Relaxed crystal structures

HfFe6P4 (P-6m2), relaxed in r2SCAN:
{"group": "P-6m2", "cell": {"a": 6.523, "c": 3.523}, "sites": [["Hf", "1a", 0, 0, 0], ["Fe", "3j", 0.5403, 0.4597, 0], ["Fe", "3k", 0.2016, 0.7984, 0.5], ["P", "1c", "1/3", "2/3", 0], ["P", "3k", 0.8177, 0.1823, 0.5]]}

HfFeP (Pnma), relaxed in r2SCAN:
{"group": "Pnma", "cell": {"a": 6.34, "b": 3.553, "c": 7.485}, "sites": [["Hf", "4c", 0.032, 0.25, 0.6732], ["Fe", "4c", 0.1334, 0.25, 0.0642], ["P", "4c", 0.7677, 0.25, 0.1255]]}

Fe2HfN2 (P-3m1), relaxed in r2SCAN:
{"group": "P-3m1", "cell": {"a": 3.126, "c": 6.707}, "sites": [["Hf", "1a", 0, 0, 0], ["Fe", "2d", "1/3", "2/3", 0.633], ["N", "2d", "1/3", "2/3", 0.1827]]}

Fe2HfN3 (R3m), relaxed in r2SCAN:
{"group": "R3m", "cell": {"a": 3.209, "c": 23.429}, "sites": [["Hf", "3a", 0, 0, 0], ["Fe", "3a", 0, 0, 0.4599], ["Fe", "3a", 0, 0, 0.2327], ["N", "3a", 0, 0, 0.3765], ["N", "3a", 0, 0, 0.1516], ["N", "3a", 0, 0, 0.6091]]}

Fe2HfN3 (P-3m1), relaxed in r2SCAN:
{"group": "P-3m1", "cell": {"a": 3.242, "c": 7.783}, "sites": [["Hf", "1a", 0, 0, 0], ["Fe", "2d", "1/3", "2/3", 0.3796], ["N", "2d", "1/3", "2/3", 0.1424], ["N", "1b", 0, 0, 0.5]]}

Fe4HfN5 (P3m1), relaxed in r2SCAN:
{"group": "P3m1", "cell": {"a": 3.182, "c": 12.878}, "sites": [["Hf", "1a", 0, 0, 0], ["Fe", "1b", "1/3", "2/3", 0.2311], ["Fe", "1c", "2/3", "1/3", 0.4281], ["Fe", "1a", 0, 0, 0.6251], ["Fe", "1b", "1/3", "2/3", 0.8165], ["N", "1b", "1/3", "2/3", 0.0804], ["N", "1c", "2/3", "1/3", 0.2783], ["N", "1a", 0, 0, 0.4757], ["N", "1b", "1/3", "2/3", 0.6708], ["N", "1c", "2/3", "1/3", 0.8949]]}

LiFe4HfN5 (Cm), relaxed in r2SCAN:
{"group": "Cm", "cell": {"a": 5.509, "b": 3.218, "c": 13.918, "beta": 90.13}, "sites": [["Li", "2a", 0, 0, 0], ["Fe", "2a", 0.0345, 0, 0.6873], ["Fe", "2a", 0.3272, 0, 0.3295], ["Fe", "2a", 0.3354, 0, 0.8422], ["Fe", "2a", 0.6936, 0, 0.5053], ["Hf", "2a", 0.6607, 0, 0.1613], ["N", "2a", 0.0035, 0, 0.2559], ["N", "2a", 0.0038, 0, 0.8336], ["N", "2a", 0.3329, 0, 0.0815], ["N", "2a", 0.3587, 0, 0.4641], ["N", "2a", 0.6951, 0, 0.643]]}

Fe2HfN3 (R3m), relaxed in r2SCAN:
{"group": "R3m", "cell": {"a": 3.198, "c": 46.11}, "sites": [["Hf", "3a", 0, 0, 0], ["Hf", "3a", 0, 0, 0.7269], ["Fe", "3a", 0, 0, 0.1246], ["Fe", "3a", 0, 0, 0.5124], ["Fe", "3a", 0, 0, 0.9004], ["Fe", "3a", 0, 0, 0.2868], ["N", "3a", 0, 0, 0.0816], ["N", "3a", 0, 0, 0.4704], ["N", "3a", 0, 0, 0.8587], ["N", "3a", 0, 0, 0.2461], ["N", "3a", 0, 0, 0.641], ["N", "3a", 0, 0, 0.363]]}

Fe4HfN5 (I-4), relaxed in r2SCAN:
{"group": "I-4", "cell": {"a": 7.197, "c": 4.529}, "sites": [["Hf", "2a", 0, 0, 0], ["Fe", "8g", 0.1947, 0.4023, 0.0013], ["N", "2c", 0, 0.5, 0.25], ["N", "8g", 0.2094, 0.8963, 0.2606]]}

Fe4HfN5 (R3m), relaxed in r2SCAN:
{"group": "R3m", "cell": {"a": 3.187, "c": 38.692}, "sites": [["Hf", "3a", 0, 0, 0], ["Fe", "3a", 0, 0, 0.4102], ["Fe", "3a", 0, 0, 0.1425], ["Fe", "3a", 0, 0, 0.875], ["Fe", "3a", 0, 0, 0.2722], ["N", "3a", 0, 0, 0.3598], ["N", "3a", 0, 0, 0.0925], ["N", "3a", 0, 0, 0.825], ["N", "3a", 0, 0, 0.2236], ["N", "3a", 0, 0, 0.6317]]}

Fe3HfN4 (R3m), relaxed in r2SCAN:
{"group": "R3m", "cell": {"a": 3.19, "c": 31.035}, "sites": [["Hf", "3a", 0, 0, 0], ["Fe", "3a", 0, 0, 0.4292], ["Fe", "3a", 0, 0, 0.8448], ["Fe", "3a", 0, 0, 0.2573], ["N", "3a", 0, 0, 0.3663], ["N", "3a", 0, 0, 0.782], ["N", "3a", 0, 0, 0.1966], ["N", "3a", 0, 0, 0.6229]]}
